Relaxed structures: Pnma MoGe2(001) on P63/mmc Er(0001)

1 cell of MoGe2(001) on 2 of Er(0001), with [010] along [11-20]; the film is strained by +3.4% and −2.4% in the plane and −0.1% along its normal. The learned potential PET-MAD placed the film on the substrate, for up to three pairs of terminations. DFT then relaxed up to 6 Å on each side of the interface, with the rest of the substrate held and the rest of the film rigid, and the same atoms of each slab alone.

The interface (10 Er, 12 Ge and 6 Mo atoms), relaxed in r2SCAN+rVV10:
28
Lattice="3.5685 0 0 0 6.1808 0 0 0 38.4" pbc="T T F"
Er 1.785 1.017 6.581
Er 0.001 4.107 6.581
Er 0.001 2.058 9.354
Er 1.785 5.148 9.354
Er 1.784 1.03 12.242
Er 0 4.12 12.242
Er 1.777 5.191 14.868
Er 3.563 2.049 15.194
Er 3.551 4.435 17.631
Er 1.768 1.323 18.332
Ge 1.766 3.956 19.723
Ge 3.55 5.902 20.276
Ge 1.765 1.454 21.298
Mo 3.55 3.4 21.499
Mo 3.549 0.259 22.842
Ge 1.765 4.508 23.202
Ge 3.549 2.67 23.999
Ge 1.765 0.99 24.639
Ge 3.551 5.337 25.452
Mo 1.764 3.38 25.798
Mo 1.763 0.302 27.069
Ge 3.549 2.274 27.533
Ge 1.766 4.151 28.297
Ge 3.549 5.923 28.94
Mo 3.547 3.452 30.117
Ge 1.764 1.577 30.345
Mo 3.549 0.138 31.391
Ge 1.763 4.587 31.618

The strained slab of Pnma MoGe2(001) alone (12 Ge and 6 Mo atoms), relaxed in r2SCAN+rVV10:
18
Lattice="3.5685 0 0 0 6.1808 0 0 0 25.6" pbc="T T F"
Ge 1.757 3.72 6.689
Ge 3.542 5.467 7.445
Ge 1.757 1.623 8.598
Mo 3.541 3.385 8.863
Mo 3.541 0.251 9.96
Ge 1.757 4.495 10.457
Ge 3.541 2.641 11.264
Ge 1.757 0.944 11.826
Ge 3.543 5.309 12.678
Mo 1.756 3.353 13.023
Mo 1.756 0.275 14.295
Ge 3.541 2.247 14.758
Ge 1.758 4.124 15.523
Ge 3.542 5.895 16.165
Mo 3.539 3.425 17.343
Ge 1.756 1.55 17.57
Mo 3.542 0.111 18.617
Ge 1.756 4.559 18.843

The interface (10 Er, 12 Ge and 6 Mo atoms), relaxed in r2SCAN+rVV10:
28
Lattice="3.5685 0 0 0 6.1808 0 0 0 40.32" pbc="T T F"
Er 1.785 1.017 7.357
Er 0.001 4.107 7.357
Er 0.001 2.058 10.13
Er 1.785 5.148 10.13
Er 1.784 1.03 13.018
Er 0 4.12 13.018
Er 1.789 5.245 15.669
Er 0.003 2.121 15.974
Er 0.009 4.622 18.437
Er 1.793 1.473 19.272
Ge 1.794 5.096 20.592
Mo 0.01 3.237 20.906
Mo 0.01 0.129 22.09
Ge 1.794 2.073 22.44
Ge 0.011 3.933 23.312
Ge 1.795 5.631 23.91
Ge 0.011 1.273 24.717
Mo 1.795 3.223 25.095
Mo 1.795 0.14 26.394
Ge 0.01 4.362 26.74
Ge 1.796 2.534 27.564
Ge 0.011 0.834 28.176
Ge 1.793 5.19 29.035
Mo 0.011 3.224 29.394
Mo 0.008 0.1 30.617
Ge 1.791 1.951 30.873
Ge 0.011 4.003 31.927
Ge 1.796 5.639 32.669

The strained slab of Pnma MoGe2(001) alone (12 Ge and 6 Mo atoms), relaxed in r2SCAN+rVV10:
18
Lattice="3.5685 0 0 0 6.1808 0 0 0 25.6" pbc="T T F"
Ge 1.803 5.142 6.806
Mo 0.018 3.405 7.088
Mo 0.018 0.158 8.287
Ge 1.803 2.108 8.477
Ge 0.018 3.935 9.486
Ge 1.803 5.669 10.099
Ge 0.018 1.323 10.867
Mo 1.803 3.272 11.273
Mo 1.803 0.192 12.569
Ge 0.018 4.414 12.915
Ge 1.803 2.586 13.739
Ge 0.019 0.886 14.352
Ge 1.801 5.242 15.21
Mo 0.019 3.276 15.57
Mo 0.016 0.152 16.792
Ge 1.799 2.003 17.049
Ge 0.019 4.054 18.102
Ge 1.804 5.691 18.844
